Relaxed structures: I4/mmm Sr4As2O(001) on R-3c MgCO3(10-14)

3 cells of Sr4As2O(001) on 2 of MgCO3(10-14), with [010] along [1-210]; the film is strained by +0.0% and −4.5% in the plane and +1.3% along its normal. The learned potential PET-MAD placed the film on the substrate, for up to three pairs of terminations. DFT then relaxed up to 6 Å on each side of the interface, with the rest of the substrate held and the rest of the film rigid, and the same atoms of each slab alone.

The interface (18 As, 28 C, 28 Mg, 93 O and 36 Sr atoms), relaxed in r2SCAN+rVV10:
203
Lattice="4.619 0 0 0 14.5215 0 0 0 56" pbc="T T F"
O 3.023 1.506 6.778
O 1.591 5.138 6.778
O 3.023 8.767 6.778
O 1.591 12.399 6.778
O 1.045 2.322 7.4
O 3.57 5.951 7.4
O 1.045 9.583 7.4
O 3.57 13.212 7.4
C 2.345 2.317 7.455
C 2.27 5.948 7.454
C 2.345 9.578 7.455
C 2.27 13.209 7.454
Mg 4.579 0.52 7.621
Mg 0.037 4.151 7.62
Mg 4.579 7.781 7.621
Mg 0.037 11.411 7.62
O 2.932 3.18 8.244
O 1.684 6.811 8.244
O 2.932 10.441 8.244
O 1.684 14.072 8.244
O 3.963 0.828 9.533
O 0.655 4.458 9.533
O 3.963 8.089 9.533
O 0.655 11.719 9.533
O 1.279 1.653 10.238
Mg 2.323 3.457 10.233
O 3.34 5.284 10.236
Mg 2.294 7.088 10.233
O 1.279 8.914 10.238
Mg 2.323 10.718 10.233
O 3.34 12.545 10.236
Mg 2.294 14.349 10.233
C 4.616 1.653 10.268
C 0.002 5.283 10.268
C 4.616 8.913 10.268
C 0.002 12.543 10.268
O 3.982 2.472 11.021
O 0.635 6.102 11.021
O 3.982 9.733 11.021
O 0.635 13.363 11.021
O 2.954 0.133 12.225
O 1.665 3.763 12.225
O 2.954 7.393 12.225
O 1.665 11.024 12.225
O 1.021 0.952 12.982
C 2.309 0.952 12.982
Mg 0 2.768 12.982
C 2.309 4.583 12.982
O 3.598 4.583 12.982
Mg 0 6.398 12.982
O 1.021 8.213 12.982
C 2.309 8.213 12.982
Mg 0 10.028 12.982
C 2.309 11.844 12.982
O 3.598 11.844 12.982
Mg 0 13.659 12.982
O 2.954 1.772 13.739
O 1.665 5.403 13.739
O 2.954 9.033 13.739
O 1.665 12.664 13.739
O 0.644 3.071 14.939
O 3.975 6.701 14.939
O 0.644 10.332 14.939
O 3.975 13.962 14.939
C 0 0.261 15.696
O 1.289 0.261 15.696
Mg 2.309 2.076 15.696
C 0 3.891 15.696
O 3.33 3.891 15.696
Mg 2.309 5.706 15.696
C 0 7.521 15.696
O 1.289 7.521 15.696
Mg 2.309 9.336 15.696
C 0 11.152 15.696
O 3.33 11.152 15.696
Mg 2.309 12.967 15.696
O 3.975 1.081 16.453
O 0.644 4.711 16.453
O 3.975 8.341 16.453
O 0.644 11.972 16.453
O 1.665 2.379 17.653
O 2.954 6.01 17.653
O 1.665 9.64 17.653
O 2.954 13.27 17.653
Mg 0 1.384 18.41
C 2.309 3.199 18.41
O 3.598 3.199 18.41
Mg 0 5.014 18.41
O 1.021 6.829 18.41
C 2.309 6.829 18.41
Mg 0 8.645 18.41
C 2.309 10.46 18.41
O 3.598 10.46 18.41
Mg 0 12.275 18.41
O 1.021 14.09 18.41
C 2.309 14.09 18.41
O 2.954 0.389 19.168
O 1.665 4.019 19.168
O 2.954 7.649 19.168
O 1.665 11.28 19.168
O 3.977 5.286 20.337
O 0.638 1.655 20.393
O 0.636 8.997 20.374
O 3.976 12.602 20.441
C 0 2.486 21.128
Mg 2.319 4.321 21.117
O 1.276 6.128 21.086
C 4.614 6.127 21.062
Mg 2.292 7.981 21.063
O 3.327 9.776 21.145
Mg 2.312 0.651 21.197
O 3.335 2.482 21.159
C 4.613 9.789 21.165
Mg 2.302 11.565 21.192
O 1.285 13.374 21.236
C 4.614 13.394 21.23
O 0.654 3.331 21.846
O 3.955 6.963 21.778
O 0.622 10.576 21.955
O 3.981 14.204 21.996
O 1.667 8.203 22.974
O 2.95 4.691 23.096
O 1.66 1.009 23.208
O 2.917 11.777 23.206
Mg 0.004 3.709 23.726
Mg 4.58 7.231 23.664
O 1.004 5.5 23.821
C 2.295 5.553 23.818
C 2.273 8.979 23.807
C 2.269 1.914 23.899
O 3.569 8.991 23.872
C 2.337 12.652 23.949
O 3.559 1.933 23.962
Mg 4.611 0.086 24.09
Mg 4.608 10.812 24.117
O 1.051 12.645 24.11
O 1.599 2.794 24.538
O 2.909 6.421 24.5
O 1.601 9.665 24.632
O 3.018 13.506 24.6
Sr 2.352 8.101 26.669
Sr 2.292 3.263 26.902
Sr 2.186 12.947 26.893
As 4.614 0.797 27.284
As 4.488 10.557 27.295
As 0.02 5.706 27.356
O 2.292 3.259 29.475
Sr 4.592 8.112 29.529
Sr 2.284 0.838 29.566
Sr 2.294 5.708 29.618
Sr 2.253 10.513 29.611
O 2.252 12.945 29.56
Sr 4.601 3.286 29.659
Sr 4.562 12.933 29.657
O 2.282 8.112 29.754
As 4.585 0.846 31.866
As 4.585 5.686 31.866
As 4.585 10.527 31.866
Sr 2.276 3.265 32.473
Sr 2.276 8.106 32.473
Sr 2.276 12.946 32.473
Sr 4.585 0.845 34.998
Sr 4.585 5.686 34.998
Sr 4.585 10.526 34.998
As 2.276 3.266 35.606
As 2.276 8.107 35.606
As 2.276 12.947 35.606
Sr 2.275 0.846 37.862
O 4.585 0.846 37.863
Sr 4.585 3.266 37.863
Sr 2.275 5.686 37.862
O 4.585 5.686 37.863
Sr 4.585 8.106 37.863
Sr 2.275 10.527 37.862
O 4.585 10.527 37.863
Sr 4.585 12.947 37.863
As 2.276 3.266 40.119
As 2.276 8.106 40.119
As 2.276 12.947 40.119
Sr 4.585 0.845 40.727
Sr 4.585 5.686 40.727
Sr 4.585 10.526 40.727
Sr 2.276 3.265 43.252
Sr 2.276 8.106 43.252
Sr 2.276 12.947 43.252
As 4.585 0.846 43.859
As 4.585 5.686 43.859
As 4.585 10.527 43.859
Sr 4.585 3.267 46.143
Sr 4.585 8.107 46.143
Sr 4.585 12.948 46.143
Sr 2.276 0.847 46.208
Sr 2.276 5.687 46.208
Sr 2.276 10.528 46.208
O 2.274 3.265 46.365
O 2.274 8.105 46.365
O 2.274 12.946 46.365
As 4.583 0.842 48.403
As 4.583 5.683 48.403
As 4.583 10.524 48.403
Sr 2.274 3.271 48.952
Sr 2.274 8.112 48.952
Sr 2.274 12.952 48.952

The strained slab of I4/mmm Sr4As2O(001) alone (18 As, 9 O and 36 Sr atoms), relaxed in r2SCAN+rVV10:
63
Lattice="4.619 0 0 0 14.5215 0 0 0 35.84" pbc="T T F"
Sr 2.324 3.19 6.849
Sr 2.324 8.033 6.849
Sr 2.324 12.871 6.85
As 0.014 0.77 7.372
As 0.014 5.61 7.371
As 0.014 10.452 7.372
O 2.324 3.19 9.408
O 2.324 8.031 9.406
O 2.324 12.871 9.411
Sr 2.323 0.77 9.559
Sr 0.014 3.192 9.645
Sr 2.324 5.611 9.558
Sr 0.014 8.031 9.645
Sr 2.323 10.451 9.56
Sr 0.014 12.873 9.647
As 0.014 0.77 11.924
As 0.014 5.611 11.924
As 0.014 10.451 11.924
Sr 2.324 3.19 12.531
Sr 2.324 8.031 12.531
Sr 2.324 12.871 12.531
Sr 0.014 0.77 15.056
Sr 0.014 5.611 15.056
Sr 0.014 10.451 15.056
As 2.323 3.191 15.664
As 2.323 8.031 15.664
As 2.323 12.872 15.664
O 0.014 0.77 17.921
Sr 2.323 0.77 17.92
Sr 0.014 3.191 17.921
O 0.014 5.611 17.921
Sr 2.323 5.611 17.92
Sr 0.014 8.031 17.921
O 0.014 10.451 17.921
Sr 2.323 10.452 17.92
Sr 0.014 12.872 17.921
As 2.324 3.191 20.177
As 2.324 8.031 20.177
As 2.324 12.872 20.177
Sr 0.014 0.77 20.785
Sr 0.014 5.611 20.785
Sr 0.014 10.451 20.785
Sr 2.324 3.19 23.31
Sr 2.324 8.031 23.31
Sr 2.324 12.871 23.31
As 0.014 0.771 23.918
As 0.014 5.611 23.918
As 0.014 10.452 23.918
Sr 0.013 3.192 26.201
Sr 0.013 8.032 26.201
Sr 0.013 12.873 26.201
Sr 2.324 0.771 26.266
Sr 2.324 5.612 26.266
Sr 2.324 10.452 26.266
O 2.322 3.189 26.423
O 2.322 8.03 26.423
O 2.322 12.871 26.423
As 0.012 0.767 28.461
As 0.012 5.608 28.461
As 0.012 10.448 28.461
Sr 2.322 3.196 29.009
Sr 2.322 8.037 29.009
Sr 2.322 12.877 29.009
